Relaxed structures: I41/amd Sn(110) on P6/mmm VB2(10-12)

8 cells of Sn(110) on 6 of VB2(10-12), with [1-1-1] along [1-210]; the film is strained by +1.7% and +0.2% in the plane and −0.6% along its normal. The learned potential PET-MAD placed the film on the substrate, for up to three pairs of terminations. DFT then relaxed up to 6 Å on each side of the interface, with the rest of the substrate held and the rest of the film rigid, and the same atoms of each slab alone.

The interface (B96Sn48V48), relaxed in r2SCAN+rVV10:
192
Lattice="8.9568 0 0 0 11.9649 0 0 0 35.84" pbc="T T F"
B 0 3.698 7.046
B 2.986 3.698 7.046
B 5.972 3.698 7.046
B 0 9.681 7.046
B 2.986 9.681 7.046
B 5.972 9.681 7.046
B 1.493 4.518 7.266
B 4.479 4.518 7.266
B 7.464 4.518 7.266
B 1.493 10.501 7.266
B 4.479 10.501 7.266
B 7.464 10.501 7.266
V 1.492 2.404 7.85
V 4.478 2.404 7.85
V 7.463 2.404 7.85
V 1.492 8.386 7.85
V 4.478 8.386 7.85
V 7.463 8.386 7.85
B 1.493 0.082 8.013
B 4.478 0.082 8.013
B 7.464 0.082 8.013
B 1.493 6.065 8.013
B 4.478 6.065 8.013
B 7.464 6.065 8.013
B 0 0.807 8.48
B 2.985 0.807 8.48
B 5.971 0.807 8.48
B 0 6.79 8.48
B 2.985 6.79 8.48
B 5.971 6.79 8.48
V 0 4.554 9.084
V 2.986 4.554 9.084
V 5.972 4.554 9.084
V 0 10.537 9.084
V 2.986 10.537 9.084
V 5.972 10.537 9.084
B 0 2.274 9.482
B 2.986 2.274 9.482
B 5.971 2.274 9.482
B 0 8.256 9.482
B 2.986 8.256 9.482
B 5.971 8.256 9.482
B 1.493 3.039 9.917
B 4.478 3.039 9.917
B 7.464 3.039 9.917
B 1.493 9.022 9.917
B 4.478 9.022 9.917
B 7.464 9.022 9.917
V 1.493 0.786 10.339
V 4.478 0.786 10.339
V 7.464 0.786 10.339
V 1.493 6.769 10.339
V 4.478 6.769 10.339
V 7.464 6.769 10.339
B 1.493 4.54 10.772
B 4.478 4.54 10.772
B 7.464 4.54 10.772
B 1.493 10.522 10.772
B 4.478 10.522 10.772
B 7.464 10.522 10.772
B 0 5.282 11.198
B 2.986 5.282 11.198
B 5.971 5.282 11.198
B 0 11.265 11.198
B 2.986 11.265 11.198
B 5.971 11.265 11.198
V 0 3.025 11.63
V 2.986 3.025 11.63
V 5.971 3.025 11.63
V 0 9.008 11.63
V 2.986 9.008 11.63
V 5.971 9.008 11.63
B 2.986 0.786 12.066
B 5.972 0.784 12.069
B 8.955 0.785 12.068
B 0.001 6.765 12.068
B 2.986 6.765 12.069
B 5.972 6.765 12.068
B 1.491 1.528 12.489
B 4.481 1.526 12.495
B 7.462 1.525 12.498
B 1.494 7.505 12.495
B 4.477 7.506 12.492
B 7.466 7.508 12.489
V 1.493 5.26 12.928
V 4.482 5.256 12.936
V 7.462 5.257 12.931
V 1.491 11.242 12.929
V 4.479 11.243 12.924
V 7.466 11.245 12.93
B 1.491 3.017 13.361
B 4.484 3.014 13.369
B 7.461 3.013 13.374
B 1.495 8.993 13.367
B 4.476 8.997 13.357
B 7.467 8.998 13.359
B 2.987 3.757 13.802
B 5.974 3.753 13.816
B 8.951 3.757 13.804
B 0.005 9.739 13.803
B 2.984 9.736 13.799
B 5.97 9.741 13.79
V 2.987 1.514 14.194
V 5.971 1.505 14.215
V 8.951 1.509 14.202
V 0.003 7.494 14.198
V 2.988 7.487 14.206
V 5.972 7.495 14.19
B 0.003 5.248 14.69
B 2.99 5.239 14.706
B 5.973 5.245 14.714
B 2.985 11.232 14.681
B 5.972 11.222 14.693
B 8.953 11.227 14.701
B 1.489 0.013 15.109
B 4.476 0.02 15.115
B 7.463 0.023 15.143
B 1.499 6.015 15.125
B 4.482 5.997 15.133
B 7.464 5.996 15.132
V 4.472 9.7 15.449
V 1.49 3.722 15.455
V 4.488 3.707 15.481
V 7.459 3.712 15.476
V 1.503 9.7 15.461
V 7.47 9.703 15.456
B 1.487 1.573 16.004
B 4.486 7.541 16.036
B 7.465 7.567 16.029
B 4.468 1.541 16.098
B 7.468 1.55 16.135
B 1.499 7.552 16.152
B 0.007 2.27 16.407
B 2.981 2.293 16.38
B 5.959 2.251 16.44
B 2.999 8.244 16.419
B 0 8.282 16.391
B 5.975 8.289 16.369
V 5.958 0.031 16.712
V 0.026 0.095 16.713
V 2.952 0.127 16.671
V 2.989 6.037 16.721
V -0.001 6.099 16.678
V 5.982 6.15 16.718
Sn 3.594 10.106 18.223
Sn 5.349 4.08 18.265
Sn 0.918 4.156 18.274
Sn 7.549 10.178 18.303
Sn 1.697 1.298 18.73
Sn 7.859 7.203 18.79
Sn 4.287 7.289 18.788
Sn 6.11 1.302 19.036
Sn 3.044 4.473 20.399
Sn 0.831 10.252 20.38
Sn 7.586 4.244 20.565
Sn 1.72 7.339 20.573
Sn 5.289 10.385 20.681
Sn 8.527 1.313 20.767
Sn 3.836 1.524 20.899
Sn 6.187 7.478 21.126
Sn 1.309 2.982 22.596
Sn 3.507 8.735 22.627
Sn 8.175 9.005 22.644
Sn 5.85 2.845 22.673
Sn 4.647 5.598 22.697
Sn 0.212 5.819 22.697
Sn 2.479 11.594 22.672
Sn 6.938 11.773 22.742
Sn 3.578 2.832 24.729
Sn 8.056 2.832 24.729
Sn 2.458 5.823 24.729
Sn 6.936 5.823 24.729
Sn 1.339 8.815 24.729
Sn 5.817 8.815 24.729
Sn 0.219 11.806 24.729
Sn 4.697 11.806 24.729
Sn 1.907 1.327 26.839
Sn 6.386 1.327 26.839
Sn 0.788 4.318 26.839
Sn 5.266 4.318 26.839
Sn 4.147 7.309 26.839
Sn 8.625 7.309 26.839
Sn 3.027 10.301 26.839
Sn 7.505 10.301 26.839
Sn 4.146 1.349 28.802
Sn 8.624 1.349 28.802
Sn 3.026 4.34 28.802
Sn 7.504 4.34 28.802
Sn 1.906 7.331 28.802
Sn 6.385 7.331 28.802
Sn 0.787 10.322 28.802
Sn 5.265 10.322 28.802

The strained slab of I41/amd Sn(110) alone (Sn48), relaxed in r2SCAN+rVV10:
48
Lattice="8.9568 0 0 0 11.9649 0 0 0 24" pbc="T T F"
Sn 1.798 0.667 6.911
Sn 6.276 0.667 6.911
Sn 0.679 3.658 6.911
Sn 5.157 3.659 6.91
Sn 4.037 6.65 6.911
Sn 8.516 6.65 6.911
Sn 2.918 9.64 6.911
Sn 7.396 9.641 6.91
Sn 3.987 1.367 8.804
Sn 8.466 1.367 8.805
Sn 2.868 4.358 8.805
Sn 7.346 4.358 8.805
Sn 1.748 7.349 8.805
Sn 6.227 7.349 8.804
Sn 0.628 10.34 8.804
Sn 5.107 10.34 8.805
Sn 1.355 2.531 10.942
Sn 5.833 2.531 10.943
Sn 0.235 5.522 10.943
Sn 4.714 5.523 10.942
Sn 3.594 8.514 10.943
Sn 8.073 8.514 10.942
Sn 2.474 11.505 10.942
Sn 6.953 11.505 10.942
Sn 3.573 2.848 13.004
Sn 8.051 2.848 13.004
Sn 2.453 5.839 13.004
Sn 6.931 5.839 13.004
Sn 1.333 8.83 13.004
Sn 5.812 8.83 13.004
Sn 0.214 11.821 13.004
Sn 4.692 11.821 13.004
Sn 1.902 1.342 15.114
Sn 6.381 1.342 15.114
Sn 0.783 4.334 15.114
Sn 5.261 4.334 15.114
Sn 4.142 7.325 15.114
Sn 8.62 7.325 15.114
Sn 3.022 10.316 15.114
Sn 7.5 10.316 15.114
Sn 4.141 1.364 17.077
Sn 8.619 1.364 17.077
Sn 3.021 4.355 17.077
Sn 7.499 4.355 17.077
Sn 1.901 7.346 17.077
Sn 6.38 7.346 17.077
Sn 0.782 10.338 17.077
Sn 5.26 10.338 17.077

The interface (B96Sn48V48), relaxed in r2SCAN+rVV10:
192
Lattice="8.9568 0 0 0 11.9649 0 0 0 35.84" pbc="T T F"
V 2.985 0.031 7.135
V 5.97 0.031 7.135
V 8.956 0.031 7.135
V 2.985 6.013 7.135
V 5.97 6.013 7.135
V 8.956 6.013 7.135
B 2.985 3.776 7.417
B 5.97 3.776 7.417
B 8.956 3.776 7.417
B 2.985 9.759 7.417
B 5.97 9.759 7.417
B 8.956 9.759 7.417
B 1.491 4.508 7.596
B 4.476 4.508 7.596
B 7.462 4.508 7.596
B 1.491 10.491 7.596
B 4.476 10.491 7.596
B 7.462 10.491 7.596
V 1.492 2.353 8.332
V 4.478 2.353 8.332
V 7.463 2.353 8.332
V 1.492 8.335 8.332
V 4.478 8.335 8.332
V 7.463 8.335 8.332
B 1.492 0.064 8.654
B 4.477 0.064 8.654
B 7.463 0.064 8.654
B 1.492 6.046 8.654
B 4.477 6.046 8.654
B 7.463 6.046 8.654
B 2.985 0.824 9.101
B 5.97 0.824 9.101
B 8.956 0.824 9.101
B 2.985 6.807 9.101
B 5.97 6.807 9.101
B 8.956 6.807 9.101
V 0 4.548 9.603
V 2.986 4.548 9.603
V 5.971 4.548 9.603
V 0 10.53 9.603
V 2.986 10.53 9.603
V 5.971 10.53 9.603
B -0.001 2.311 9.993
B 2.985 2.311 9.993
B 5.971 2.311 9.993
B -0.001 8.293 9.993
B 2.985 8.293 9.993
B 5.971 8.293 9.993
B 1.493 3.057 10.419
B 4.478 3.057 10.419
B 7.464 3.057 10.419
B 1.493 9.04 10.419
B 4.478 9.04 10.419
B 7.464 9.04 10.419
V 1.493 0.797 10.851
V 4.478 0.797 10.851
V 7.464 0.797 10.851
V 1.493 6.779 10.851
V 4.478 6.779 10.851
V 7.464 6.779 10.851
B 1.492 4.539 11.287
B 4.478 4.539 11.287
B 7.463 4.539 11.287
B 1.492 10.522 11.287
B 4.478 10.522 11.287
B 7.463 10.522 11.287
B 0 5.271 11.719
B 2.986 5.271 11.719
B 5.971 5.271 11.719
B 0 11.254 11.719
B 2.986 11.254 11.719
B 5.971 11.254 11.719
V 2.985 3.024 12.159
V 5.974 3.022 12.156
V 8.956 3.025 12.16
V 0 9.005 12.158
V 2.986 9.005 12.155
V 5.972 9.007 12.16
B -0.001 0.779 12.592
B 2.985 0.78 12.589
B 5.972 0.78 12.589
B 0 6.763 12.589
B 2.987 6.762 12.589
B 5.972 6.762 12.592
B 1.493 1.522 13.027
B 4.478 1.524 13.021
B 7.466 1.524 13.023
B 1.493 7.506 13.018
B 4.482 7.505 13.026
B 7.464 7.508 13.025
V 1.493 5.269 13.431
V 4.481 5.268 13.441
V 7.462 5.272 13.441
V 1.491 11.253 13.442
V 4.477 11.254 13.433
V 7.464 11.253 13.439
B 1.492 3.015 13.886
B 4.478 3.016 13.883
B 7.464 3.014 13.89
B 1.492 8.997 13.88
B 4.481 8.997 13.887
B 7.465 9 13.888
B 0.001 3.78 14.328
B 2.985 3.781 14.318
B 5.973 3.788 14.316
B 0.001 9.769 14.316
B 2.989 9.769 14.312
B 5.971 9.762 14.327
V 2.989 1.52 14.738
V 5.965 1.51 14.735
V 0.004 7.497 14.738
V 2.981 7.493 14.735
V 5.98 7.505 14.746
V 8.956 1.518 14.75
B 0.001 5.263 15.286
B 2.988 5.267 15.27
B 5.975 5.265 15.304
B 2.984 11.244 15.3
B 5.97 11.247 15.274
B 0.002 11.252 15.286
B 1.495 0.019 15.739
B 4.476 0.013 15.688
B 7.463 0.009 15.729
B 1.494 5.992 15.7
B 4.48 5.994 15.744
B 7.468 6.002 15.703
V 1.498 3.706 15.923
V 4.482 3.705 15.922
V 1.5 9.68 15.923
V 4.474 9.676 15.93
V 7.467 9.697 15.931
V 7.463 3.695 15.951
B 7.447 1.538 16.517
B 4.475 1.556 16.51
B 1.487 7.522 16.526
B 4.466 7.538 16.515
B 7.492 7.551 16.545
B 1.492 1.57 16.568
B 2.985 2.337 16.845
B 5.973 2.325 16.839
B 0.017 8.341 16.843
B 2.985 8.311 16.818
B 8.935 2.322 16.859
B 5.962 8.275 16.878
Sn 3.455 4.107 18.467
Sn 1.017 10.059 18.534
Sn 5.845 10.113 18.471
Sn 8.045 4.112 18.616
Sn 2.474 6.847 18.648
Sn 0.214 0.9 18.732
Sn 4.958 0.974 18.723
Sn 6.947 6.952 18.769
Sn 3.493 9.491 20.34
Sn 1.347 3.468 20.47
Sn 5.726 3.562 20.471
Sn 7.94 9.486 20.54
Sn 2.606 0.54 20.63
Sn 0.354 6.573 20.729
Sn 4.733 6.589 20.743
Sn 7.099 0.579 20.879
Sn 4.027 2.357 22.615
Sn 2.825 5.268 22.591
Sn 7.334 5.3 22.62
Sn 1.792 8.435 22.622
Sn 5.043 11.195 22.586
Sn 0.658 11.319 22.613
Sn 8.497 2.468 22.66
Sn 6.222 8.317 22.657
Sn 1.756 2.219 24.66
Sn 6.234 2.219 24.66
Sn 0.636 5.21 24.66
Sn 5.115 5.21 24.66
Sn 3.995 8.202 24.66
Sn 8.474 8.202 24.66
Sn 2.876 11.193 24.66
Sn 7.354 11.193 24.66
Sn 0.086 0.714 26.77
Sn 4.564 0.714 26.77
Sn 3.445 3.705 26.77
Sn 7.923 3.705 26.77
Sn 2.325 6.697 26.77
Sn 6.803 6.697 26.77
Sn 1.205 9.688 26.77
Sn 5.684 9.688 26.77
Sn 2.324 0.735 28.733
Sn 6.802 0.735 28.733
Sn 1.204 3.727 28.733
Sn 5.683 3.727 28.733
Sn 0.085 6.718 28.733
Sn 4.563 6.718 28.733
Sn 3.443 9.709 28.733
Sn 7.922 9.709 28.733
